Relaxed structures from a DFT study of N2O adsorbed on bare β-Si3N4(0001)

They can include metastable forms and reference structures, such as a clean host or a free molecule. Learned potentials proposed many of the starting structures, and made any amorphous part.

A slab (H18N62OSi45), relaxed in r2SCAN+rVV10 with the first 60 atoms held:
126
Lattice="13.1581 0 0 -6.5791 11.3953 0 0 0 24" pbc="T T F"
H 10.907 0.976 5
H 6.859 1.361 5
H 1.971 1.461 5
H 4.328 4.775 5
H 0.28 5.159 5
H 8.55 5.26 5
H -2.251 8.573 5
H 6.859 8.957 5
H 1.971 9.058 5
H 4.546 1.866 5.36
H -0.657 2.727 5.36
H 9.268 3.005 5.359
H -2.033 5.664 5.36
H 5.922 6.525 5.36
H 2.689 6.803 5.359
H 4.546 9.463 5.36
H -0.657 10.323 5.36
H -3.89 10.602 5.359
N 8.772 0 6.197
Si 10.487 0.212 6.197
Si 7.731 1.379 6.197
Si 1.52 2.207 6.197
N -0.203 2.392 6.197
N 4.609 2.426 6.197
N 8.752 2.779 6.197
N 2.193 3.798 6.197
Si 3.908 4.011 6.197
Si 1.152 5.177 6.197
Si 8.099 6.006 6.197
N -1.97 6.225 6.197
N 6.376 6.191 6.197
N 2.173 6.577 6.197
N -4.386 7.597 6.197
Si -2.672 7.809 6.197
Si 7.731 8.975 6.197
Si 1.52 9.804 6.197
N -0.203 9.989 6.197
N 4.609 10.023 6.197
N -4.406 10.375 6.197
N 4.386 0 7.649
N 10.985 1.02 7.649
N 1.97 1.372 7.649
N 6.782 1.406 7.649
Si 5.059 1.591 7.649
Si -1.152 2.42 7.649
Si 9.251 3.586 7.649
N -2.193 3.799 7.649
N 4.406 4.818 7.649
N 0.203 5.205 7.649
N 8.549 5.171 7.649
Si -1.52 5.389 7.649
Si 5.427 6.218 7.649
Si 2.672 7.384 7.649
N 4.386 7.597 7.649
N -2.173 8.617 7.649
N 1.97 8.969 7.649
N 6.782 9.003 7.649
Si 5.059 9.188 7.649
Si -1.152 10.017 7.649
Si -3.908 11.183 7.649
Si 10.511 0.18 9.076
Si 7.75 1.389 9.07
Si 1.485 2.22 9.069
N -0.237 2.351 9.116
N 4.663 2.431 9.109
N 8.725 2.816 9.112
N 2.203 3.806 9.12
Si 3.933 3.999 9.082
Si 1.169 5.205 9.073
Si 8.07 6.002 9.076
N -1.93 6.21 9.108
N 6.349 6.152 9.109
N 2.165 6.619 9.11
N 8.758 7.598 9.116
Si -2.673 7.764 9.074
Si 7.74 9.006 9.082
Si 1.512 9.79 9.111
N -0.216 9.989 9.099
N 4.66 10.008 9.121
N -4.426 10.425 9.114
N 2.203 11.383 9.126
N 6.797 1.266 10.542
N 2.007 1.458 10.542
N 0.23 5.106 10.533
N 8.637 5.244 10.539
N -2.252 8.643 10.5
Si -1.273 10.045 10.467
N 4.354 0.04 10.563
N 10.887 1.019 10.556
Si 5.078 1.607 10.626
Si -1.183 2.395 10.643
Si 9.249 3.608 10.633
N 10.962 3.784 10.59
N 4.357 4.829 10.566
Si -1.512 5.37 10.636
Si 5.449 6.217 10.65
Si 2.688 7.388 10.636
N 4.403 7.594 10.592
N 1.96 8.999 10.604
N 6.839 8.958 10.577
Si -3.944 11.234 10.631
Si 5.094 9.174 10.654
Si 7.945 1.441 11.778
Si 1.313 2.348 11.804
Si 3.862 3.772 11.799
Si 1.358 5.238 11.789
Si 8.036 6.231 11.787
Si -5.136 9.069 11.808
Si 3.809 11.358 11.789
Si -2.474 7.704 11.921
N -0.341 9.816 11.923
N 4.651 2.399 12.041
N 8.751 2.796 12.021
N -1.882 6.212 12.015
N 6.444 6.263 12.007
N 2.227 6.556 12.017
Si 1.407 9.77 12.036
N 4.568 9.973 12.041
N -0.264 2.362 12.051
N -4.386 10.466 12.052
N 2.184 3.777 12.264
N -4.243 7.657 12.276
N 2.122 11.359 12.253
N -0.856 8.86 12.761
O 1.205 8.919 13.487
N -0.057 8.385 13.613
